Relaxed structures from a DFT study of Cr on Ga's site at the As core of the 30° Shockley partial in GaAs (F-43m)

They can include metastable forms and reference structures, such as a clean host or a free molecule. Learned potentials proposed many of the starting structures, and made any amorphous part.

The defect in the dipole's cell (As288CrGa287, net moment 3 μB), relaxed in r2SCAN:
576
Lattice="21.4436 -19.6645 0.9696 20.3312 19.6645 -0.8532 0 0 16.0337" pbc="T T T"
As 12.497 9.408 -0.359
Ga 28.721 10.223 -0.292
As 17.198 6.133 -0.186
As 24.153 6.118 -0.174
Ga 19.519 6.941 -0.157
Ga 26.458 6.933 -0.215
As 19.489 9.395 -0.164
As 26.426 9.385 -0.219
Ga 14.832 10.217 -0.231
Ga 21.804 10.207 -0.168
As 14.856 12.677 -0.2
Ga 17.263 3.682 -0.121
As 21.804 12.661 -0.105
Ga 17.188 13.489 -0.123
Ga 24.113 13.476 -0.142
As 24.136 15.931 -0.068
As 17.252 15.945 -0.038
Ga 19.583 16.777 -0.004
As 12.969 -0.456 0.142
Ga 15.214 0.414 0.052
Ga 26.862 -2.865 0.231
Ga 12.986 -2.918 0.288
As 29.295 -6.938 0.402
As 31.643 -3.586 0.395
Ga 10.727 -6.306 0.471
Ga 31.623 -6.067 0.497
As 10.756 -3.897 0.478
As 8.389 -7.008 0.598
Ga 6.098 -2.901 0.725
Ga 33.999 -2.807 0.865
As 6.14 -0.427 0.863
Ga 3.903 0.444 0.972
As 41.225 -0.423 1.11
Ga 38.935 0.414 1.166
As 4.221 2.886 1.208
As 34.163 -0.365 1.281
Ga 6.583 3.688 1.27
As 6.639 6.145 1.371
Ga 34.488 3.748 1.505
As 34.525 6.19 1.534
Ga 8.985 6.931 1.558
Ga 11.333 10.255 1.619
As 11.428 2.809 1.683
As 32.189 2.994 1.671
As 13.692 6.131 1.72
Ga 29.911 6.992 1.664
As 29.892 9.432 1.687
As 9.583 -0.623 1.766
Ga 13.744 3.675 1.797
Ga 27.682 3.671 1.84
As 27.627 6.128 1.777
Ga 16.02 6.945 1.804
Ga 22.997 6.926 1.833
As 16.005 9.402 1.786
As 22.966 9.38 1.823
Ga 18.33 10.212 1.842
Ga 25.272 10.197 1.796
As 25.26 12.649 1.843
As 25.39 2.834 1.886
As 18.434 2.855 1.907
Ga 20.748 3.667 1.914
As 20.682 6.119 1.854
As 18.341 12.668 1.884
Ga 20.663 13.478 1.92
As 23.219 -0.425 2.043
As 30.043 -0.41 1.95
Ga 25.524 0.386 1.996
As 20.712 15.937 1.991
Ga 23.026 16.772 1.967
As 16.277 -0.416 2.112
Ga 11.766 0.396 2.076
Ga 18.575 0.407 2.067
As 18.73 -16.787 2.211
Ga 21.041 -15.955 2.181
As 21.041 -3.688 2.189
Ga 16.407 -2.868 2.217
Ga 23.354 -2.875 2.189
As 21.106 -13.5 2.254
Ga 16.496 -12.668 2.313
Ga 23.427 -12.683 2.263
As 16.499 -10.218 2.334
As 23.45 -10.227 2.29
Ga 18.809 -9.405 2.291
Ga 25.775 -9.415 2.333
As 18.787 -6.953 2.274
As 25.767 -6.958 2.306
Ga 21.099 -6.14 2.257
As 14.114 -3.704 2.308
As 28.052 -3.681 2.282
Ga 30.372 -2.822 2.32
Ga 14.152 -6.158 2.353
Ga 28.093 -6.137 2.378
Ga 9.554 -3.011 2.41
Ga 32.169 0.654 2.375
As 30.453 -10.258 2.485
Ga 11.875 -9.442 2.464
As 11.857 -6.999 2.498
As 32.794 -6.934 2.537
Ga 7.23 -6.204 2.619
As 7.249 -3.759 2.674
Ga 7.495 0.414 2.75
Ga 35.136 -6.149 2.762
As 35.191 -3.691 2.847
Ga 37.547 -2.889 2.944
As 2.834 -0.426 2.982
Ga 0.55 0.42 3.045
As 37.79 -0.435 3.152
Ga 35.507 0.367 3.247
As 7.798 2.828 3.263
As 35.616 2.857 3.459
Ga 10.172 3.588 3.61
As 10.168 6.073 3.595
Ga 33.378 6.989 3.559
Ga 31.083 3.846 3.686
As 31.05 6.26 3.675
Ga 12.497 6.933 3.699
As 12.502 9.407 3.652
Ga 28.739 10.22 3.713
As 14.927 2.854 3.844
As 28.842 2.858 3.835
As 17.193 6.124 3.823
As 24.182 6.076 3.806
Ga 26.471 6.937 3.786
As 19.496 9.389 3.845
As 26.439 9.389 3.783
Ga 14.837 10.223 3.78
Ga 21.823 10.182 3.845
As 14.849 12.685 3.811
As 21.919 2.845 3.926
Ga 24.231 3.635 3.883
Ga 17.254 3.67 3.891
Ga 19.517 6.934 3.854
As 21.817 12.647 3.914
Ga 17.181 13.489 3.89
Ga 24.126 13.478 3.869
As 24.18 15.94 3.939
Ga 22.06 0.396 4.038
Ga 28.913 0.377 3.975
As 17.234 15.945 3.982
Ga 19.563 16.77 4.006
As 19.765 -0.421 4.061
As 26.628 -0.427 4.051
Ga 15.056 0.41 4.086
As 22.184 -16.782 4.178
Ga 17.578 -15.963 4.233
Ga 24.513 -15.952 4.188
As 17.575 -3.691 4.217
As 24.53 -3.694 4.218
Ga 19.877 -2.872 4.184
As 12.732 -0.436 4.198
As 17.639 -13.504 4.299
As 24.585 -13.497 4.271
Ga 19.948 -12.682 4.266
Ga 26.918 -12.685 4.334
As 19.964 -10.226 4.292
Ga 22.281 -9.411 4.29
As 15.325 -6.964 4.341
As 22.264 -6.957 4.271
Ga 17.628 -6.142 4.28
Ga 24.585 -6.147 4.294
Ga 12.937 -2.885 4.301
Ga 26.849 -2.87 4.25
As 13.047 -10.241 4.436
As 26.952 -10.223 4.352
Ga 15.347 -9.412 4.351
As 29.299 -6.934 4.408
As 31.66 -3.584 4.399
Ga 29.287 -9.407 4.461
Ga 10.664 -6.144 4.491
Ga 31.63 -6.066 4.502
As 10.633 -3.664 4.503
As 8.376 -6.997 4.61
Ga 6.167 -2.905 4.727
As 6.416 -0.44 4.821
Ga 34.04 -2.844 4.857
Ga 4.091 0.416 4.943
Ga 32.255 0.649 4.859
As 41.154 -0.427 5.138
Ga 38.866 0.415 5.208
As 4.25 2.873 5.206
As 34.378 -0.43 5.276
Ga 6.598 3.677 5.263
As 6.649 6.139 5.367
Ga 34.51 3.753 5.484
As 34.534 6.194 5.542
As 32.227 2.975 5.635
Ga 8.99 6.931 5.559
Ga 11.332 10.258 5.626
As 11.388 2.787 5.715
As 13.683 6.116 5.734
Ga 29.902 7.003 5.705
As 29.887 9.44 5.711
Ga 13.727 3.652 5.815
Ga 27.671 3.678 5.821
As 27.618 6.134 5.791
Ga 16.017 6.938 5.813
Ga 23.023 6.864 5.8
As 22.977 9.287 5.816
As 16.011 9.397 5.797
Ga 25.262 10.17 5.798
As 30.242 -0.353 5.945
As 25.377 2.847 5.91
As 18.439 2.853 5.912
Ga 20.75 3.664 5.92
As 20.691 6.113 5.857
Ga 18.344 10.209 5.855
As 25.236 12.627 5.865
As 18.342 12.666 5.889
Ga 20.666 13.476 5.933
Ga 18.593 0.405 6.039
Ga 25.484 0.395 6.042
As 20.718 15.939 5.989
Ga 23.032 16.78 5.959
As 16.301 -0.422 6.059
As 23.193 -0.426 6.071
As 18.717 -16.786 6.223
Ga 21.032 -15.953 6.191
As 21.038 -3.688 6.204
Ga 16.409 -2.874 6.21
Ga 23.35 -2.875 6.202
As 21.101 -13.498 6.263
Ga 16.503 -12.665 6.318
Ga 23.421 -12.676 6.273
As 16.502 -10.216 6.348
As 23.45 -10.22 6.298
Ga 18.81 -9.404 6.303
Ga 25.777 -9.407 6.343
As 18.785 -6.952 6.288
As 25.775 -6.949 6.314
Ga 14.158 -6.162 6.347
Ga 21.098 -6.14 6.269
As 14.117 -3.709 6.286
As 28.076 -3.661 6.287
Ga 30.401 -2.785 6.318
Ga 11.625 0.385 6.272
Ga 11.874 -9.445 6.44
As 11.861 -7.004 6.438
Ga 28.105 -6.122 6.384
As 30.454 -10.258 6.49
As 32.791 -6.931 6.548
Ga 7.209 -6.224 6.641
Ga 9.518 -3.013 6.629
As 7.219 -3.781 6.721
Ga 35.131 -6.146 6.781
As 35.176 -3.687 6.882
As 2.871 -0.416 6.92
Ga 37.526 -2.875 6.964
Ga 0.583 0.425 6.998
Ga 7.35 0.434 6.95
As 37.706 -0.416 7.207
As 9.515 -0.617 7.256
Ga 35.41 0.445 7.335
As 7.76 2.854 7.291
As 35.6 2.903 7.48
Ga 10.15 3.606 7.632
As 10.159 6.085 7.606
Ga 33.371 6.994 7.565
Ga 31.085 3.727 7.672
As 31.069 6.179 7.673
Ga 12.493 6.937 7.708
As 12.5 9.41 7.656
Ga 28.718 10.221 7.727
As 28.814 2.882 7.834
As 17.213 6.145 7.829
As 24.153 6.112 7.846
Ga 26.456 6.93 7.803
As 26.422 9.382 7.8
Ga 14.836 10.219 7.787
Cr 21.858 10.26 7.766
As 14.856 12.679 7.816
Ga 29 0.438 7.909
As 21.914 2.848 7.939
As 14.955 2.859 7.851
Ga 17.271 3.69 7.895
Ga 24.221 3.663 7.911
Ga 19.541 6.963 7.853
As 19.546 9.425 7.866
Ga 17.188 13.492 7.896
Ga 24.088 13.473 7.885
As 26.701 -0.414 8.029
As 21.757 12.69 7.994
As 17.251 15.948 7.978
As 24.131 15.932 7.951
Ga 19.579 16.786 8.008
As 19.724 -0.417 8.08
Ga 15.217 0.418 8.069
Ga 22.026 0.397 8.058
As 22.194 -16.78 8.175
Ga 17.578 -15.957 8.248
Ga 24.523 -15.953 8.185
As 17.559 -3.685 8.228
As 24.541 -3.686 8.224
Ga 19.865 -2.868 8.194
As 12.971 -0.453 8.159
As 17.638 -13.5 8.31
As 24.589 -13.498 8.27
Ga 19.949 -12.681 8.276
Ga 26.924 -12.694 8.335
As 19.968 -10.225 8.302
Ga 22.284 -9.408 8.3
As 22.271 -6.954 8.279
Ga 17.617 -6.139 8.29
Ga 24.592 -6.14 8.301
Ga 12.986 -2.916 8.305
Ga 26.861 -2.861 8.251
As 13.026 -10.221 8.445
As 26.953 -10.23 8.357
Ga 15.335 -9.411 8.36
As 15.31 -6.959 8.352
As 29.295 -6.937 8.418
As 31.644 -3.585 8.411
Ga 29.286 -9.41 8.467
Ga 10.725 -6.306 8.488
Ga 31.624 -6.067 8.513
As 10.756 -3.896 8.496
As 8.387 -7.01 8.616
Ga 6.096 -2.904 8.742
Ga 34 -2.807 8.88
As 6.139 -0.428 8.88
Ga 3.903 0.446 8.988
As 41.224 -0.416 9.121
Ga 38.933 0.416 9.181
As 4.221 2.888 9.224
As 34.165 -0.365 9.297
Ga 6.583 3.689 9.286
As 6.639 6.146 9.387
Ga 34.488 3.748 9.521
As 34.526 6.19 9.551
Ga 8.985 6.931 9.574
Ga 11.333 10.256 9.634
As 11.431 2.812 9.7
As 32.19 2.994 9.688
As 13.697 6.135 9.736
Ga 29.907 6.994 9.684
As 29.888 9.433 9.706
As 9.584 -0.621 9.782
Ga 13.748 3.679 9.813
As 27.622 6.131 9.799
Ga 16.028 6.953 9.818
Ga 22.989 6.959 9.839
As 16.011 9.409 9.802
As 22.919 9.421 9.814
Ga 25.253 10.204 9.805
As 18.436 2.859 9.924
As 25.384 2.85 9.919
Ga 20.749 3.674 9.93
Ga 27.68 3.675 9.861
As 20.684 6.127 9.869
Ga 18.341 10.226 9.851
As 18.334 12.684 9.909
As 25.259 12.656 9.86
As 30.044 -0.41 9.968
Ga 25.52 0.398 10.021
Ga 20.632 13.556 9.966
As 20.695 15.994 10.026
Ga 23.023 16.784 9.986
As 16.278 -0.414 10.129
As 23.219 -0.422 10.061
Ga 11.767 0.398 10.092
Ga 18.577 0.41 10.084
As 18.73 -16.785 10.227
Ga 21.042 -15.955 10.195
As 21.042 -3.686 10.206
Ga 16.408 -2.867 10.233
Ga 23.355 -2.873 10.207
As 21.107 -13.5 10.269
Ga 16.497 -12.668 10.328
Ga 23.427 -12.683 10.279
As 23.45 -10.227 10.307
Ga 18.81 -9.405 10.308
Ga 25.775 -9.414 10.349
As 18.788 -6.952 10.291
As 25.768 -6.958 10.323
Ga 21.1 -6.139 10.274
As 14.115 -3.703 10.324
As 28.053 -3.681 10.299
Ga 30.373 -2.822 10.337
As 16.501 -10.218 10.351
Ga 14.153 -6.157 10.369
Ga 28.094 -6.136 10.394
Ga 9.555 -3.009 10.427
Ga 32.171 0.653 10.391
As 30.453 -10.257 10.5
Ga 11.873 -9.441 10.482
As 11.858 -6.998 10.513
As 32.794 -6.933 10.553
Ga 7.23 -6.2 10.634
As 7.249 -3.755 10.691
Ga 35.136 -6.147 10.778
Ga 7.495 0.415 10.766
As 35.191 -3.69 10.863
Ga 37.547 -2.885 10.962
As 2.834 -0.417 10.999
Ga 0.548 0.424 11.061
As 37.792 -0.432 11.169
Ga 35.508 0.368 11.263
As 7.798 2.829 11.278
As 35.616 2.858 11.476
Ga 10.172 3.589 11.626
As 10.168 6.074 11.61
Ga 33.378 6.989 11.575
Ga 31.084 3.845 11.702
As 31.05 6.26 11.691
Ga 12.498 6.934 11.715
As 12.499 9.408 11.666
Ga 28.728 10.224 11.726
As 17.194 6.129 11.84
As 24.154 6.134 11.846
Ga 26.462 6.947 11.805
As 26.419 9.399 11.802
Ga 14.832 10.225 11.795
As 14.843 12.686 11.83
As 14.929 2.856 11.861
As 21.918 2.854 11.944
As 28.842 2.858 11.852
Ga 17.256 3.675 11.908
Ga 24.217 3.675 11.91
Ga 19.517 6.945 11.867
As 19.491 9.401 11.861
Ga 21.806 10.223 11.852
As 21.809 12.681 11.92
Ga 17.171 13.495 11.912
Ga 24.125 13.491 11.882
Ga 28.914 0.378 11.992
As 17.23 15.952 12.003
As 24.18 15.95 11.955
Ga 19.55 16.803 12.04
As 19.767 -0.417 12.078
As 26.629 -0.426 12.068
Ga 15.057 0.412 12.103
Ga 22.062 0.403 12.055
As 22.184 -16.779 12.194
Ga 17.576 -15.959 12.248
Ga 24.513 -15.95 12.205
As 17.577 -3.689 12.234
As 24.531 -3.694 12.235
Ga 19.878 -2.869 12.201
As 12.733 -0.434 12.215
As 17.639 -13.501 12.315
As 24.585 -13.496 12.287
Ga 19.949 -12.682 12.282
Ga 26.918 -12.684 12.35
As 19.965 -10.225 12.309
Ga 22.282 -9.41 12.307
As 22.265 -6.956 12.288
Ga 17.629 -6.141 12.296
Ga 24.586 -6.146 12.311
Ga 12.939 -2.884 12.317
Ga 26.849 -2.87 12.267
As 26.953 -10.223 12.368
Ga 15.347 -9.411 12.367
As 15.325 -6.963 12.357
As 29.3 -6.935 12.425
As 31.661 -3.584 12.416
As 13.047 -10.24 12.453
Ga 29.288 -9.407 12.476
Ga 10.668 -6.142 12.505
Ga 31.63 -6.066 12.518
As 10.635 -3.662 12.519
As 8.38 -6.993 12.622
Ga 6.168 -2.9 12.744
As 6.416 -0.436 12.838
Ga 34.041 -2.844 12.874
Ga 32.257 0.648 12.875
Ga 4.091 0.421 12.961
As 41.149 -0.404 13.161
Ga 38.86 0.425 13.227
As 4.25 2.877 13.223
As 34.381 -0.43 13.293
Ga 6.598 3.679 13.28
As 6.65 6.14 13.383
Ga 34.511 3.753 13.5
As 34.535 6.194 13.559
Ga 8.99 6.931 13.575
Ga 11.331 10.258 13.642
As 11.386 2.787 13.731
As 32.229 2.974 13.651
Ga 29.901 7.004 13.72
As 29.882 9.441 13.723
Ga 13.725 3.652 13.831
Ga 27.67 3.681 13.836
As 13.68 6.115 13.75
As 27.615 6.138 13.804
Ga 16.013 6.938 13.828
As 15.999 9.397 13.809
Ga 25.265 10.198 13.824
As 18.44 2.858 13.93
As 25.374 2.855 13.921
Ga 20.751 3.672 13.938
As 20.683 6.124 13.877
Ga 22.994 6.937 13.856
As 22.957 9.39 13.853
Ga 18.326 10.211 13.863
As 25.254 12.648 13.872
As 18.341 12.668 13.905
Ga 20.661 13.492 13.934
As 30.244 -0.354 13.961
As 20.715 15.949 14.005
Ga 23.031 16.784 13.977
As 16.302 -0.42 14.076
As 23.192 -0.424 14.087
Ga 18.594 0.409 14.056
Ga 25.482 0.4 14.055
As 18.713 -16.778 14.241
Ga 21.031 -15.953 14.209
As 21.039 -3.687 14.221
Ga 16.41 -2.873 14.226
Ga 23.351 -2.875 14.219
As 21.102 -13.498 14.28
Ga 16.504 -12.665 14.335
Ga 23.422 -12.675 14.29
As 23.451 -10.22 14.315
Ga 18.811 -9.404 14.319
As 18.786 -6.952 14.305
As 25.776 -6.949 14.331
Ga 21.098 -6.14 14.286
As 14.117 -3.709 14.302
As 28.077 -3.664 14.302
Ga 30.402 -2.786 14.335
Ga 11.625 0.385 14.289
As 16.502 -10.215 14.364
Ga 25.778 -9.407 14.36
Ga 14.158 -6.162 14.363
Ga 28.105 -6.124 14.4
As 30.454 -10.258 14.507
Ga 11.871 -9.444 14.454
As 11.862 -7.003 14.454
As 32.789 -6.932 14.566
Ga 9.521 -3.008 14.644
Ga 7.225 -6.214 14.654
As 7.224 -3.773 14.736
Ga 35.127 -6.145 14.801
As 35.174 -3.687 14.901
As 2.871 -0.413 14.937
Ga 37.523 -2.874 14.984
Ga 0.582 0.429 15.022
Ga 7.35 0.436 14.968
As 37.705 -0.414 15.226
As 9.516 -0.615 15.274
As 7.759 2.855 15.307
Ga 35.41 0.446 15.354
As 35.599 2.903 15.497
Ga 10.149 3.605 15.649
As 10.157 6.084 15.623
Ga 33.371 6.994 15.581
Ga 31.086 3.726 15.687
As 31.07 6.179 15.687
Ga 12.491 6.935 15.724
As 28.815 2.881 15.847
Ga 29.001 0.437 15.924
As 14.949 2.853 15.868
Ga 24.219 3.665 15.921
As 26.703 -0.419 16.038
As 21.914 2.849 15.955
As 19.723 -0.417 16.096
Ga 22.026 0.397 16.075
As 22.193 -16.777 16.195
Ga 24.523 -15.952 16.204
As 17.559 -3.686 16.245
As 24.541 -3.687 16.24
Ga 19.864 -2.868 16.21
Ga 17.577 -15.955 16.267
As 17.638 -13.498 16.328
As 24.589 -13.497 16.287
Ga 19.949 -12.681 16.294
As 19.968 -10.225 16.319
Ga 22.284 -9.409 16.317
As 22.271 -6.954 16.295
Ga 17.616 -6.139 16.307
Ga 24.592 -6.141 16.318
Ga 26.924 -12.694 16.352
As 26.954 -10.23 16.375
Ga 15.334 -9.411 16.376
As 15.309 -6.959 16.37
As 13.025 -10.22 16.459
Ga 29.287 -9.411 16.485
